Relaxed surfaces of CdZn3O4 (Pmn21)

Miller indices refer to the conventional cell with roughly a = 6.7 Å, b = 5.8 Å, c = 5.4 Å. A slab's termination, or an adsorbate's site, needn't be the most stable one. Unless it was free, the lattice is the bulk crystal's, which may come from another functional.

A (010) slab (4 Cd, 16 O and 12 Zn atoms), relaxed in r2SCAN+rVV10:
32
Lattice="5.3264 0 0 0 6.6429 0 0 0 24.0463" pbc="T T F"
O 0.449 3.321 7.206
O 0.706 0 7.401
Cd 2.53 3.321 7.438
Zn 2.51 0 7.758
Zn 0.044 1.665 8.101
Zn 0.044 4.977 8.101
O 3.416 1.57 8.312
O 3.416 5.073 8.312
O 0.77 1.783 10.004
O 0.77 4.859 10.004
Zn 2.717 1.675 10.186
Zn 2.717 4.968 10.186
Cd 0.064 0 11.001
Zn 0.067 3.321 10.966
O 3.421 3.321 10.953
O 3.174 0 11.133
O 0.511 3.321 12.913
Cd 2.727 3.321 13.045
O 0.758 0 13.093
Zn 2.73 0 13.08
Zn 0.053 1.647 13.86
Zn 0.053 4.996 13.86
O 3.433 1.538 14.043
O 3.433 5.105 14.043
O 0.753 1.751 15.734
O 0.753 4.892 15.734
Zn 2.708 1.656 15.945
Zn 2.708 4.987 15.945
Zn 5.173 3.321 16.288
Cd 5.194 0 16.608
O 3.369 3.321 16.645
O 3.112 0 16.841

A (010) slab (4 Cd, 16 O and 12 Zn atoms), relaxed in r2SCAN+rVV10:
32
Lattice="5.3264 0 0 0 6.6429 0 0 0 24.0912" pbc="T T F"
O 0.734 1.764 7.216
O 0.734 4.879 7.216
Zn 2.532 1.692 7.6
Zn 2.532 4.951 7.6
Cd 0.026 0 8.139
Zn 0.048 3.321 8.059
O 3.407 3.321 8.08
O 3.16 0 8.294
O 0.499 3.321 10.068
Cd 2.7 3.321 10.223
O 0.739 0 10.285
Zn 2.69 0 10.263
Zn 0.07 1.671 11.056
Zn 0.07 4.972 11.056
O 3.435 1.537 11.188
O 3.435 5.106 11.188
O 0.772 1.784 12.903
O 0.772 4.859 12.903
Zn 2.733 1.651 13.035
Zn 2.733 4.992 13.035
Zn 0.027 3.321 13.828
O 3.402 3.321 13.806
Cd 0.037 0 13.869
O 3.162 0 14.024
O 0.497 3.321 15.797
O 0.744 0 16.012
Zn 2.712 0 16.032
Cd 2.689 3.321 15.952
Zn 5.195 1.63 16.491
Zn 5.195 5.013 16.491
O 3.397 1.557 16.875
O 3.397 5.086 16.875

A (120) slab (8 Cd, 32 O and 24 Zn atoms), relaxed in r2SCAN+rVV10:
64
Lattice="5.3264 0 0 0 14.4743 0 0 0 24.3742" pbc="T T F"
O 0.736 12.574 7.268
O 3.416 0.02 7.449
Zn 2.551 12.848 7.506
Zn 5.24 14.215 7.635
O 0.741 3.798 7.756
Zn 2.561 4.026 8.092
Cd 5.276 5.721 8.105
O 3.16 5.817 8.096
O 0.481 9.456 8.44
Cd 2.584 9.572 8.615
Zn 0.054 11.331 8.603
O 3.413 11.558 8.665
Zn 2.7 0.843 9.049
O 0.734 0.864 8.986
Zn 0.038 2.687 9.157
O 3.396 2.666 9.161
Zn 2.703 6.534 9.848
O 0.737 6.57 9.949
Zn 0.052 8.42 10.011
O 3.42 8.326 10.149
O 0.745 12.064 10.373
Zn 2.71 12.22 10.423
Cd 0.047 14.109 10.679
O 3.145 14.144 10.66
O 0.492 3.399 10.999
Cd 2.708 3.436 11.116
Zn 0.057 5.315 11.317
O 3.423 5.48 11.344
O 0.767 9.247 11.662
Zn 2.723 9.137 11.803
O 3.408 10.994 11.791
Zn 0.057 11.05 11.899
Zn 2.72 0.376 12.475
O 0.745 0.431 12.583
Zn 0.06 2.289 12.571
O 3.43 2.179 12.713
O 0.76 5.946 13.03
Zn 2.72 6.11 13.057
Cd 0.045 7.989 13.258
O 3.156 8.026 13.375
O 0.482 11.756 13.715
Cd 2.71 11.791 13.696
Zn 0.047 13.68 13.952
O 3.409 13.836 14.001
O 0.757 3.099 14.225
Zn 2.716 3.005 14.363
O 3.4 4.856 14.426
Zn 0.04 4.892 14.526
Zn 2.701 8.738 15.217
O 0.732 8.76 15.213
Zn 0.037 10.582 15.326
O 3.397 10.562 15.388
O 0.75 14.342 15.71
Zn 2.717 0.095 15.772
Cd 5.247 1.854 15.759
O 3.145 1.969 15.935
O 0.497 5.608 16.278
Cd 2.613 5.705 16.269
Zn 5.225 7.4 16.282
O 3.405 7.628 16.618
Zn 2.577 11.685 16.739
O 0.752 11.405 16.925
Zn 5.214 13.052 16.868
O 3.399 13.326 17.107

A (110) slab (6 Cd, 24 O and 18 Zn atoms), relaxed in r2SCAN+rVV10 with the first 16 atoms held:
48
Lattice="5.3264 0 0 0 8.7819 0 0 0 26.7079" pbc="T T F"
Zn 0.031 2.525 11.535
O 3.393 2.467 11.657
Zn 2.683 0.666 11.937
O 0.714 0.74 12.023
O 3.377 5.529 12.484
Zn 0.02 5.604 12.57
O 0.73 3.803 12.85
Zn 2.695 3.744 12.972
Zn 0.031 -0.001 13.719
O 3.393 0.128 13.679
O 0.471 6.865 14.029
Cd 2.689 6.885 14.052
Cd 0.026 3.141 14.8
O 3.134 3.161 14.823
Zn 2.695 1.245 15.133
O 0.73 1.117 15.173
O 3.4 7.536 7.252
Zn 5.219 7.324 7.505
O 0.732 5.66 7.678
Zn 2.55 5.986 7.829
O 3.376 1.799 8.179
O 0.73 0.027 8.453
Zn 2.702 0.055 8.509
Zn 5.197 1.725 8.492
Zn 0.031 4.972 9.349
O 3.407 5.182 9.356
O 0.491 3.086 9.697
Cd 2.697 3.146 9.675
O 3.123 8.2 10.45
Cd 0.017 8.148 10.483
O 0.727 6.123 10.817
Zn 2.692 6.3 10.817
Zn 0.029 6.27 15.876
O 3.386 6.216 16.006
Zn 2.672 4.416 16.269
O 0.706 4.495 16.389
O 3.377 0.533 16.83
Zn 0.02 0.602 16.934
O 0.707 7.567 17.194
Zn 2.669 7.547 17.286
O 3.382 3.879 18.072
Zn 0.033 3.724 18.157
O 0.458 1.85 18.33
Cd 2.568 1.894 18.29
Zn 2.509 5.242 19.122
Cd 5.219 6.771 19.054
O 3.124 7.023 19.11
O 0.728 4.894 19.534

A (100) slab (4 Cd, 16 O and 12 Zn atoms), relaxed in r2SCAN+rVV10 with the first 16 atoms held:
32
Lattice="5.3264 0 0 0 5.744 0 0 0 26.1198" pbc="T T F"
Zn 2.683 1.018 10.511
O 0.714 1.131 10.511
Cd 0.026 4.802 10.511
O 3.134 4.833 10.511
O 3.393 1.984 12.057
Zn 0.031 1.93 12.181
Zn 2.695 3.814 12.163
O 0.73 3.76 12.287
O 0.471 0.911 13.833
Cd 2.689 0.942 13.833
O 3.377 4.613 13.833
Zn 0.02 4.726 13.833
O 0.73 3.76 15.379
Zn 0.031 1.93 15.485
Zn 2.695 3.814 15.503
O 3.393 1.984 15.608
O 0.493 0.927 7.227
O 3.381 4.611 7.207
Cd 2.605 0.838 7.27
Zn 5.205 4.91 7.451
O 0.741 3.755 8.711
Zn 0.026 1.935 8.822
Zn 2.703 3.808 8.833
O 3.388 1.977 8.947
O 0.758 1.158 17.146
O 3.167 4.816 17.147
Zn 2.724 0.989 17.202
Cd 0.055 4.851 17.192
Zn 2.566 3.586 18.55
Zn 5.256 2.196 18.567
O 3.428 1.935 18.737
O 0.767 3.816 18.955

A (110) slab (6 Cd, 24 O and 18 Zn atoms), relaxed in r2SCAN+rVV10:
48
Lattice="5.3264 0 0 0 8.7819 0 0 0 26.667" pbc="T T F"
O 3.138 8.116 7.233
Cd 5.241 8.01 7.296
O 0.732 6.095 7.559
Zn 2.549 6.427 7.817
O 3.392 2.475 8.368
Zn 2.706 0.701 8.545
O 0.733 0.673 8.717
Zn 5.215 2.383 8.675
Zn 0.026 5.549 9.261
O 3.389 5.494 9.266
Zn 2.696 3.695 9.667
O 0.736 3.771 9.66
O 3.417 0.117 10.35
Zn 0.048 8.719 10.458
O 0.497 6.818 10.758
Cd 2.719 6.895 10.833
O 3.148 3.166 11.575
Cd 0.038 3.158 11.653
Zn 2.721 1.239 11.788
O 0.754 1.105 11.865
Zn 0.067 6.274 12.613
O 3.435 6.212 12.763
Zn 2.717 4.418 13.043
O 0.753 4.514 13.179
O 3.416 0.487 13.488
Zn 0.054 0.583 13.624
O 0.771 7.572 13.904
Zn 2.731 7.509 14.054
O 3.418 3.896 14.802
Zn 0.058 3.762 14.879
Cd 2.701 1.844 15.014
O 0.485 1.836 15.092
Cd 0.056 6.888 15.834
O 3.16 6.965 15.909
Zn 2.711 5.065 16.209
O 0.754 4.885 16.317
O 3.399 1.23 17.007
Zn 0.032 1.307 17
Zn 2.689 8.234 17.406
O 0.726 8.289 17.401
Zn 2.551 2.619 17.992
O 3.396 4.329 17.95
Zn 0.042 4.301 18.122
O 0.729 2.527 18.299
Zn 5.212 7.356 18.85
O 3.395 7.688 19.108
O 0.475 5.667 19.434
Cd 2.577 5.773 19.371

A (120) slab (8 Cd, 32 O and 24 Zn atoms), relaxed in r2SCAN+rVV10:
64
Lattice="5.3264 0 0 0 14.4743 0 0 0 24.5706" pbc="T T F"
O 0.501 1.081 7.193
Cd 2.577 1.357 7.309
O 3.448 3.269 7.485
Zn 5.216 2.757 7.768
O 0.755 6.96 7.755
O 3.409 8.717 7.984
Zn 2.573 7.057 8.132
Zn 5.238 8.537 8.276
O 0.74 12.594 8.709
Zn 0.054 14.382 8.679
O 3.414 0.009 8.831
Zn 2.552 12.806 9.003
O 0.77 3.66 9.223
Zn 2.725 3.86 9.175
Cd 0.028 5.693 9.329
O 3.152 5.761 9.472
Cd 2.699 9.606 9.812
O 0.493 9.512 9.853
Zn 0.058 11.427 10.071
O 3.434 11.616 10.191
O 0.749 0.826 10.372
Zn 2.712 0.826 10.522
O 3.408 2.648 10.614
Zn 0.053 2.614 10.742
Zn 2.69 6.538 11.248
O 0.721 6.545 11.267
Zn 0.031 8.387 11.436
O 3.391 8.344 11.491
O 0.756 12.021 11.842
Zn 2.709 12.19 11.94
Cd 0.06 14.07 12.03
O 3.159 14.132 12.074
O 0.496 3.391 12.497
Cd 2.723 3.453 12.541
Zn 0.046 5.333 12.631
O 3.419 5.502 12.728
Zn 2.694 9.136 13.134
O 0.728 9.179 13.08
Zn 0.027 10.986 13.323
O 3.384 10.978 13.304
Zn 2.717 0.435 13.829
O 0.745 0.401 13.956
Zn 0.048 2.222 14.049
O 3.412 2.223 14.198
O 0.771 5.908 14.38
Zn 2.721 6.096 14.5
O 3.156 8.011 14.718
Cd 0.036 7.917 14.758
O 0.489 11.762 15.099
Cd 2.691 11.83 15.242
O 3.433 13.863 15.348
Zn 0.062 13.663 15.396
Zn 5.215 4.717 15.567
O 0.751 3.04 15.74
Zn 2.717 3.141 15.892
O 3.403 4.93 15.861
Zn 2.575 8.986 16.295
Zn 5.236 10.466 16.439
O 0.746 8.806 16.586
Zn 2.552 0.291 16.803
O 3.418 10.563 16.816
O 0.785 14.254 17.086
Cd 5.24 1.692 17.262
O 3.164 1.968 17.378

A (010) slab (6 Cd, 24 O and 18 Zn atoms), relaxed in r2SCAN+rVV10 with the first 20 atoms held:
48
Lattice="5.3264 0 0 0 6.6429 0 0 0 29.7902" pbc="T T F"
Cd 0.026 0 11.081
O 3.134 0 11.112
O 0.471 3.321 12.934
Zn 2.683 0 13.041
Cd 2.689 3.321 12.965
O 0.714 0 13.154
O 3.393 1.546 14.007
Zn 0.031 1.67 13.953
Zn 0.031 4.973 13.953
O 3.393 5.097 14.007
Zn 2.695 1.652 15.837
O 0.73 1.775 15.783
O 0.73 4.867 15.783
Zn 2.695 4.991 15.837
O 3.377 3.321 16.636
Zn 0.02 3.321 16.749
Cd 0.026 0 16.825
O 3.134 0 16.856
O 0.471 3.321 18.678
Cd 2.689 3.321 18.709
O 0.411 3.321 7.231
O 0.662 0 7.401
Cd 2.498 3.321 7.412
Zn 2.471 0 7.726
Zn 0.009 1.661 8.124
Zn 0.009 4.982 8.124
O 3.374 1.568 8.288
O 3.374 5.075 8.288
O 0.722 1.768 10.027
O 0.722 4.875 10.027
Zn 2.672 1.668 10.155
Zn 2.672 4.975 10.155
O 3.39 3.321 10.901
Zn 0.038 3.321 10.985
Zn 2.702 0 18.805
O 0.727 0 18.889
Zn 0.009 1.654 19.636
Zn 0.009 4.989 19.636
O 3.385 1.553 19.763
O 3.385 5.09 19.763
O 0.711 1.754 21.502
O 0.711 4.889 21.502
Zn 2.672 1.66 21.666
Zn 2.672 4.983 21.666
Zn 5.134 3.321 22.064
Cd 5.161 0 22.379
O 3.325 3.321 22.389
O 3.074 0 22.559
